Relaxed structures: amorphous Zn50In27Sn23 oxide

A learned potential made each cell by melting and quenching, and DFT then relaxed it at 0 K.

A cell of the glass, with its volume free (In12O60Sn10Zn22), relaxed in r2SCAN+rVV10:
104
Lattice="10.841 0 0 0 10.841 0 0 0 10.841" pbc="T T T"
Zn 5.745 8.692 0.015
O 7.009 10.176 0.025
Sn 6.646 1.344 0.243
O 1.781 1.773 0.19
O 1.477 4.624 0.328
O 9.233 6.652 0.347
In 7.555 5.336 0.401
O 5.032 2.536 0.656
O 9.798 1.085 0.932
Zn 8.77 10.165 0.919
O 3.998 0.258 0.986
Zn 4.696 4.513 0.98
Zn 1.49 6.437 1.069
O 7.787 3.259 1.192
Sn 3.108 9.343 1.524
In 1.466 3.129 1.782
O 1.105 10.027 1.81
O 2.953 7.355 1.935
O 5.197 8.799 1.852
O 6.097 5.467 1.98
O 7.15 0.825 2.175
Zn 9.201 7.38 2.214
O 3.433 3.79 2.264
O 10.369 3.505 2.458
In 4.283 1.748 2.571
O 0.308 6.787 2.608
O 8.514 9.183 2.62
In 8.987 1.91 2.717
Zn 5.398 6.999 3.008
Sn 6.521 9.907 3.088
O 2.125 1.642 3.232
Zn 7.104 4.218 3.177
O 8.587 5.69 3.257
Sn 10.477 5.183 3.626
Zn 1.956 7.566 3.635
O 2.897 9.472 3.632
Sn 1.223 10.671 3.695
O 5.1 0.333 3.862
O 10.188 0.64 3.942
O 5.438 2.998 3.937
O 1.452 4.381 4.063
In 3.755 4.371 4.221
O 6.138 8.311 4.201
O 8.003 2.801 4.346
O 0.296 9.011 4.532
O 5.02 5.881 4.718
Sn 9.326 9.903 4.937
O 7.446 10.707 4.856
Zn 1.524 2.38 5.068
Zn 3.882 10.377 5.218
Sn 6.424 1.751 5.352
O 2.406 6.803 5.37
O 10.702 6.126 5.478
O 1.995 0.444 5.554
O 8.582 8.202 5.63
Zn 9.081 3.04 6.006
O 2.961 3.499 5.957
Zn 0.857 7.9 6.038
Zn 6.307 5.101 6.077
In 6.628 8.522 6.222
O 0.12 3.033 6.297
In 1.468 4.996 6.251
Zn 4.135 7.056 6.273
O 8.233 4.789 6.422
Zn 9.059 6.541 6.355
O 4.936 0.892 6.463
O 4.532 9.026 6.479
O 5.787 3.347 6.699
O 10.015 10.476 6.732
O 7.875 1.75 6.934
Zn 4.035 2.531 7.233
O 6.038 6.704 7.164
In 1.163 0.055 7.421
O 1.44 8.82 7.593
O 3.284 6.428 8.03
O 7.224 9.574 8.036
In 5.057 10.342 8.115
O 1.079 4.71 8.245
In 8.776 0.284 8.293
Zn 0.144 3.007 8.344
O 9.307 6.693 8.326
Zn 6.701 2.764 8.372
Zn 8.349 4.907 8.357
O 3.012 0.442 8.482
O 0.023 1.138 8.849
O 3.429 3.197 8.993
Zn 5.509 6.218 8.99
Sn 2.633 8.142 9.02
O 5.447 1.201 9.337
O 4.534 8.699 9.343
O 6.759 4.531 9.38
O 9.724 4.064 9.512
Sn 2.617 5.002 9.485
In 8.384 8.156 9.461
O 7.986 1.755 9.642
Zn 10.544 5.884 9.74
O 1.439 6.826 9.971
O 9.643 9.743 9.972
Sn 3.554 1.519 10.149
O 6.754 7.157 10.262
O 4.235 5.675 10.414
O 2.175 9.447 10.48
In 0.56 0.041 10.743
Zn 9.326 2.724 10.769

A cell of the glass, with its volume free (In12O60Sn10Zn22), relaxed in r2SCAN+rVV10:
104
Lattice="10.9195 0 0 0 10.9195 0 0 0 10.9195" pbc="T T T"
O 9.737 9.299 0.104
O 4.45 7.84 0.202
Zn 5.881 4.377 0.507
O 10.217 3.992 0.641
O 6.896 8.873 0.725
O 2.526 1.999 0.777
In 8.745 2.391 0.82
O 1.758 7.424 0.926
Zn 6.301 10.905 0.965
In 3.045 9.257 1.084
O 4.438 10.799 1.448
O 1.32 10.406 1.612
In 1.199 3.471 1.724
O 3.49 5.545 1.735
Sn 8.679 8.678 1.657
Zn 10.029 5.48 1.847
O 5.261 2.858 1.881
In 5.635 7.653 2.003
O 7.565 1.017 2.096
O 6.166 5.667 2.06
O 8.785 6.779 2.188
Sn 3.73 1.478 2.47
O 0.045 1.917 2.615
O 8.3 3.55 2.58
Sn 2.215 6.567 2.844
O 0.725 5.175 2.858
O 3.781 8.216 2.945
O 9.935 9.486 2.965
O 2.82 3.169 3.148
Zn 4.552 4.564 3.071
Zn 7.679 5.347 3.241
O 7.122 8.856 3.302
Sn 0.496 0.033 3.425
Sn 6.681 2.415 3.36
O 2.564 0.357 3.841
Zn 9.548 2.465 3.827
O 1.271 7.912 3.846
O 5.209 1.098 3.939
Zn 5.996 10.205 4.178
O 5.941 4.06 4.359
O 3.284 5.706 4.4
O 9.806 0.634 4.588
In 8.724 9.744 4.622
In 2.771 9.165 4.744
Zn 2.225 3.976 4.758
O 7.972 2.406 5.011
O 8.589 5.205 5.005
O 0.793 9.884 5.244
Zn 0.157 7.912 5.341
O 4.636 9.746 5.45
Zn 4.45 6.763 5.501
Zn 7.85 6.815 5.726
O 7.258 10.516 5.821
In 4.038 0.763 5.927
Zn 7.221 3.977 5.881
O 9.225 8.207 5.883
O 3.105 2.632 6.038
O 0.924 4.465 6.064
O 6.113 7.351 6.228
Zn 8.743 1.156 6.294
O 2.921 7.833 6.486
Zn 10.064 5.112 6.555
O 5.594 1.822 6.837
O 10.817 1.586 6.95
O 4.293 5.443 6.998
O 0.244 6.889 6.999
Zn 6.344 9.248 6.99
Zn 0.65 10.738 7.016
Zn 1.371 2.763 7.146
In 2.119 5.934 7.249
Sn 4.479 3.476 7.346
O 2.639 10.621 7.277
O 8.551 6.177 7.52
O 6.544 4.1 7.692
Zn 5.809 6.273 7.928
Sn 9.621 7.83 8.043
O 8.422 1.317 8.154
O 2.542 4.035 8.193
Sn 3.113 8.951 8.285
O 10.523 9.649 8.324
O 9.921 4.112 8.516
O 7.857 8.818 8.513
O 5.078 8.956 8.471
Zn 10.194 2.196 8.737
In 6.522 1.86 8.848
O 2.588 7.066 9.025
O 4.454 2.295 9.07
In 8.022 4.894 9.111
O 1.373 1.954 9.299
In 8.787 10.505 9.461
O 6.569 6.293 9.678
O 10.318 6.87 9.74
Zn 6.339 8.253 9.845
Zn 10.906 5.021 9.943
Sn 2.896 3.139 9.991
O 2.076 9.61 10.023
O 6.93 0.322 10.149
O 4.339 4.648 10.26
O 7.325 3.363 10.434
O 9.935 1.166 10.499
Zn 0.464 8.284 10.568
In 1.026 0.492 10.726
O 1.722 4.677 10.769
Sn 3.196 6.237 10.774

A cell of the glass, with its volume free (In12O60Sn10Zn22), relaxed in r2SCAN+rVV10:
104
Lattice="10.8875 0 0 0 10.8875 0 0 0 10.8875" pbc="T T T"
O 6.143 0.517 0.014
In 10.281 3.159 0.017
O 8.117 3.13 0.073
O 10.49 5.414 0.144
O 4.659 3.945 0.211
In 2.748 5.059 0.529
O 1.562 3.183 0.705
Zn 4.832 1.971 0.845
O 0.775 10.038 0.828
O 4.262 6.467 1.029
In 7.214 10.136 1.246
Zn 2.627 10.238 1.298
O 6.174 8.326 1.419
O 9.43 7.31 1.778
O 3.401 1.059 1.927
Zn 5.233 4.84 1.913
Sn 7.893 3.383 1.993
Zn 7.519 7.149 2.096
O 5.972 2.802 2.236
O 9.935 3.775 2.224
Sn 10.611 5.705 2.196
O 1.671 6.167 2.209
Zn 10.556 10.556 2.233
O 7.172 5.231 2.42
Zn 4.603 7.762 2.517
Sn 2.162 2.464 2.563
O 8.776 9.972 2.588
O 3.508 4.029 2.664
O 3.371 9.201 2.867
O 6.138 0.134 3.16
O 0.666 1.194 3.174
Zn 1.811 8.067 3.238
O 8.37 2.031 3.396
O 0.33 9.225 3.62
O 4.742 6.179 3.713
Zn 7.974 0.109 4.005
O 1.346 3.72 3.997
O 10.001 6.077 4.046
Zn 4.366 10.429 4.023
Sn 5.946 1.973 4.081
O 7.404 7.608 4.134
In 9.466 8.227 4.129
In 10.297 2.648 4.195
Sn 2.873 5.242 4.184
In 6.603 5.72 4.564
O 4.146 1.5 4.797
O 2.182 6.974 4.766
Zn 0.773 10.711 4.84
O 6.456 3.708 4.878
O 8.511 9.792 5.45
O 5.288 9.658 5.636
O 10.357 1.018 5.664
O 7.17 1.25 5.672
Zn 6.91 8.672 5.788
O 9.738 3.683 5.916
O 3.601 4.736 6.002
O 2.033 9.788 5.955
In 10.093 5.69 6.144
O 10.378 7.769 6.054
O 7.757 5.55 6.324
Zn 1.407 7.886 6.286
Zn 3.609 2.754 6.418
In 7.501 3.29 6.703
Sn 8.78 0.375 6.835
Zn 3.901 9.067 6.752
Zn 5.617 0.597 6.907
O 1.878 2.084 7.086
Zn 10.844 2.646 7.235
O 1.092 5.697 7.202
O 5.394 2.543 7.328
Zn 1.992 0.157 7.381
O 7.592 8.028 7.525
O 2.887 7.774 7.694
Sn 3.084 5.732 7.777
Zn 9.734 8.224 7.775
O 3.991 10.759 7.802
O 8.946 2.104 7.871
O 9.837 10.13 8.086
O 7.177 0.233 8.215
Sn 7.344 6.124 8.264
O 9.469 6.281 8.448
O 7.203 4.155 8.613
O 5.126 6.024 8.562
O 3.227 3.952 8.652
Zn 7.491 9.365 8.988
O 0.308 3.442 9.065
In 5.236 3.655 9.125
Zn 0.372 5.438 9.056
O 1.358 0.326 9.199
In 2.097 2.312 9.317
O 5.634 8.974 9.263
Zn 8.009 1.559 9.639
Zn 2.115 8.152 9.647
O 0.168 8.324 9.557
O 2.196 6.173 9.736
Sn 4.591 10.604 9.701
O 3.967 1.6 9.965
Sn 10.62 10.326 10.004
O 7.36 6.7 10.22
In 5.323 7.329 10.41
In 9.406 7.275 10.54
O 3.373 9.281 10.633
O 8.674 9.364 10.558
O 9.699 1.096 10.683

A cell of the glass, with its volume free (In12O60Sn10Zn22), relaxed in r2SCAN+rVV10:
104
Lattice="10.8406 0 0 0 10.8406 0 0 0 10.8406" pbc="T T T"
O 6.04 2.925 0.137
O 3.093 3.124 0.149
O 8.57 3.747 0.211
In 4.562 4.646 0.335
O 2.861 6.147 0.259
Zn 2.064 10.464 0.323
O 9.129 0.88 0.371
O 10.612 6.104 0.61
Zn 9.358 9.811 0.583
O 6.072 6.157 0.72
Zn 6.607 9.402 0.699
Zn 10.779 1.799 0.986
O 6.356 0.401 1.065
Sn 7.648 2.01 1.08
O 0.229 9.404 1.41
Zn 3.454 7.448 1.528
O 2.849 9.254 1.533
O 8.155 8.66 1.729
O 1.587 1.075 1.808
Zn 9.499 4.696 1.8
O 5.234 8.381 1.862
O 1.285 4.035 2.003
Sn 2.867 2.714 2.242
In 0.322 7.49 2.197
O 9.659 2.798 2.287
O 4.299 4.23 2.346
In 6.753 7.267 2.602
O 4.28 1.334 2.698
In 4.324 10.043 2.725
O 7.582 5.396 2.954
O 7.176 2.181 3.126
Zn 6.012 4.32 3.165
O 2.223 6.723 3.158
O 9.582 0.226 3.283
O 10.337 5.766 3.305
In 0.863 10.401 3.261
Zn 8.838 9.339 3.57
Sn 1.32 4.977 3.803
Sn 9.082 2.018 4.024
O 10.709 8.554 4.052
O 2.829 9.648 4.14
O 2.378 3.367 4.243
O 5.915 10.383 4.181
Sn 5.528 1.548 4.304
O 7.718 8.036 4.48
In 8.707 5.875 4.745
O 5.068 7.634 4.715
O 5.441 3.523 4.805
O 8.95 3.749 4.973
O 1.059 0.613 5.099
In 3.038 7.339 5.101
O 3.874 1.372 5.513
O 1.273 5.878 5.628
Sn 6.228 9.064 5.707
Zn 3.64 3.498 5.799
O 9.187 1.261 5.879
Sn 2.712 10.57 5.938
Zn 7.18 3.492 5.956
O 6.568 1.585 6.056
In 0.088 8.094 6.148
O 7.21 5.385 6.165
O 3.822 5.526 6.176
Zn 5.576 6.254 6.171
O 2.124 8.624 6.448
O 9.714 6.4 6.499
Sn 0.105 1.106 6.845
O 4.524 10.042 6.904
O 7.584 10.015 6.968
O 0.771 3.077 7.092
O 10.472 9.876 7.094
O 6.318 7.744 7.206
Zn 4.918 1.198 7.277
Sn 0.51 5.109 7.406
Sn 7.893 1.109 7.529
O 1.928 0.632 7.676
O 4.093 2.941 7.817
Zn 8.255 5.358 7.788
O 7.742 3.229 7.959
Zn 3.789 5.38 8.108
O 0.574 7.057 8.374
O 9.663 1.229 8.482
In 7.705 8.622 8.529
O 6.245 1.094 8.773
Zn 5.979 3.189 8.842
O 2.046 4.761 8.769
O 9.923 4.837 8.788
O 3.933 7.372 8.756
Zn 0.267 9.363 8.795
In 2.37 2.361 8.949
In 3.975 9.476 8.891
O 5.365 5.021 9.22
O 7.873 6.567 9.306
Zn 9.601 2.995 9.355
Zn 2.155 7.222 9.515
Zn 9.888 6.789 9.729
Zn 5.627 7.004 9.711
O 9.428 8.825 9.704
O 1.919 9.199 9.669
O 5.991 8.982 9.772
O 3.531 0.497 9.922
O 0.577 2.727 10.2
Zn 5.163 1.152 10.581
Zn 7.428 5.174 10.616
In 1.312 4.65 10.824

A cell of the glass, with its volume free (In12O60Sn10Zn22), relaxed in r2SCAN+rVV10:
104
Lattice="10.9588 0 0 0 10.9588 0 0 0 10.9588" pbc="T T T"
Zn 0.293 7.285 0.022
O 5.658 1.083 0.119
In 0.872 2.731 0.219
O 10.771 4.484 0.283
O 7.384 4.005 0.445
Sn 1.583 10.494 0.407
O 8.132 6.486 0.467
O 2.581 1.288 0.721
In 9.37 10.85 0.819
Zn 2.935 5.476 0.914
O 8.269 1.586 1.077
O 4.903 5.823 1.053
O 8.557 8.962 1.145
Zn 5.669 7.63 1.403
O 5.338 9.466 1.624
O 4.57 3.08 1.706
O 2.429 9.279 1.741
O 10.694 7.278 1.882
O 0.172 10.864 1.937
Zn 0.002 5.195 2.039
Zn 8.27 3.411 2.164
O 1.132 2.965 2.403
Sn 8.68 7.236 2.404
O 1.856 5.729 2.504
Zn 5.406 4.752 2.631
Zn 2.993 2.459 2.664
Zn 5.778 1.835 2.807
O 6.715 6.925 2.865
O 9.226 5.2 2.956
In 1.497 7.837 2.98
In 4.047 9.817 3.153
O 4.002 0.91 3.415
O 6.724 3.559 3.399
In 0.321 1.309 3.467
O 9.444 2.38 3.545
O 6.85 0.771 3.953
O 3.328 8.086 3.989
Zn 1.631 4.571 4.056
O 8.661 8.312 4.11
O 4.877 5.623 4.29
O 3.234 3.528 4.601
Zn 9.5 4.131 4.58
Sn 5.933 7.265 4.735
O 0.77 8.743 4.724
O 5.563 9.176 4.669
O 10.115 0.076 4.794
Sn 8.461 1.24 4.959
O 1.544 1.493 5.18
Zn 3.483 1.632 5.181
Zn 6.767 4.227 5.214
O 0.24 4.215 5.382
O 2.087 6.102 5.434
Sn 9.881 9.068 5.444
Zn 6.068 10.757 5.497
O 7.317 6.096 5.653
Sn 3.769 5.063 5.925
O 8.329 3.03 5.958
In 2.522 8.133 5.953
O 7.918 10.666 6.24
Zn 0.78 0.174 6.39
O 4.784 0.963 6.415
O 4.605 7.115 6.473
O 10.158 7.345 6.525
Zn 1.22 2.984 6.609
O 5.398 4.082 6.574
Zn 0.544 5.775 6.71
O 2.435 10.092 6.665
In 8.507 6.381 7.315
O 10.474 9.899 7.318
O 2.521 4.285 7.422
O 10.924 1.742 7.49
Zn 9.439 3.052 7.615
In 5.363 2.497 7.798
O 10.003 4.949 7.873
O 1.798 7.426 7.874
In 3.702 10.828 8.009
O 7.642 8.188 8.132
Zn 7.436 10.438 8.1
Zn 0.028 8.266 8.249
In 5.583 7.65 8.269
O 5.47 9.794 8.449
O 6.948 1.378 8.541
Zn 10.258 0.356 8.766
O 3.675 1.728 8.882
O 7.414 5.537 8.952
Zn 2.717 5.292 9.078
O 4.587 6.095 9.228
O 9.038 2.871 9.499
O 9.881 7.188 9.544
Zn 2.452 8.182 9.556
O 8.664 10.277 9.742
O 5.526 3.448 9.762
In 9.209 4.965 10.01
O 3.209 9.926 9.984
Sn 8.246 8.213 10.208
O 0.647 9.113 10.235
O 0.169 0.878 10.448
Sn 7.339 2.199 10.356
Sn 6.077 5.313 10.418
O 6.193 8.08 10.428
O 2.048 6.554 10.519
O 2.657 3.86 10.639
In 5.255 10.044 10.64
Sn 4.067 2.372 10.778

A cell of the glass, with its volume free (In10O56Sn10Zn21), relaxed in r2SCAN+rVV10:
97
Lattice="10.6372 0 0 0 10.6372 0 0 0 10.6372" pbc="T T T"
Zn 1.677 4.587 0.175
O 3.249 3.503 0.409
O 6.269 3.543 0.429
O 4.004 0.677 0.499
Sn 0.984 7.452 0.502
O 6.671 10.252 0.485
O 9.772 10.588 0.878
In 8.361 9.025 1.035
O 1.038 1.699 1.119
O 8.453 5.057 1.185
O 5.624 6.115 1.261
O 9.91 7.718 1.45
Sn 4.035 7.304 1.456
Zn 2.885 1.848 1.568
Zn 7.697 3.136 1.713
In 4.75 4.226 1.74
O 0.865 5.416 1.758
O 2.287 8.302 1.848
Sn 5.093 10.388 1.849
Sn 10.386 1.072 2.487
In 9.723 6.048 2.652
O 5.162 8.578 2.7
O 3.547 5.774 2.787
O 8.777 2.112 2.926
O 3.158 0.178 3.093
O 6.173 0.837 3.086
O 3.486 2.977 3.133
Zn 1.996 4.429 3.091
O 6.316 3.775 3.162
O 8.069 8.68 3.165
O 0.837 2.323 3.685
In 1.96 9.174 3.721
O 0.08 10.245 3.815
Zn 5.301 2.335 3.895
O 0.22 7.597 4.058
Zn 7.747 1.161 4.234
O 9.07 4.997 4.3
Zn 7.1 4.992 4.396
Sn 6.53 8.473 4.467
Zn 4.054 6.214 4.583
In 2.655 1.531 4.698
O 5.942 6.583 4.685
Sn 9.502 8.889 4.799
O 1.369 4.809 4.881
O 2.946 7.823 5.058
In 10.369 3.289 5.199
O 7.906 10.169 5.307
Zn 1.356 6.669 5.355
O 5.272 9.638 5.425
O 4.603 1.969 5.621
O 8.17 7.584 5.652
O 8.752 1.958 5.801
O 2.366 10.383 5.966
Zn 9.177 5.999 6.102
O 1.558 2.451 6.287
O 6.747 4.471 6.307
O 3.951 5.348 6.332
Zn 4.95 3.686 6.475
Zn 2.321 4.217 6.516
Sn 3.8 9.015 6.593
O 10.161 9.571 6.665
O 0.215 6.692 6.866
O 9.735 4.303 6.959
Zn 6.03 6.133 6.956
Sn 8.585 0.334 7.117
Zn 1.234 0.783 7.251
Zn 5.265 1.137 7.326
Zn 8.063 3.398 7.335
O 5.204 7.724 7.583
O 7.114 1.712 7.981
O 2.567 8.158 7.97
O 10.129 1.068 8.182
O 4.566 2.774 8.188
In 0.392 8.276 8.155
O 4.519 10.226 8.192
Zn 0.308 5.095 8.288
O 2.284 4.705 8.405
In 3.581 6.363 8.621
O 7.855 9.921 8.662
O 7.884 4.622 9.044
O 5.456 5.526 9.044
O 1.936 1.14 9.124
Zn 2.934 2.868 9.181
Zn 5.982 3.489 9.195
In 6.095 8.893 9.192
O 0.08 6.617 9.545
O 0.376 3.532 9.776
In 3.011 10.021 9.76
Zn 7.514 0.932 9.898
O 1.077 9.17 9.98
Sn 0.017 1.455 10.057
Zn 9.282 4.106 10.278
O 7.45 7.663 10.269
Sn 6.97 5.743 10.48
O 8.786 2.193 10.579
O 2.758 6.431 10.634
O 4.434 8.614 10.561
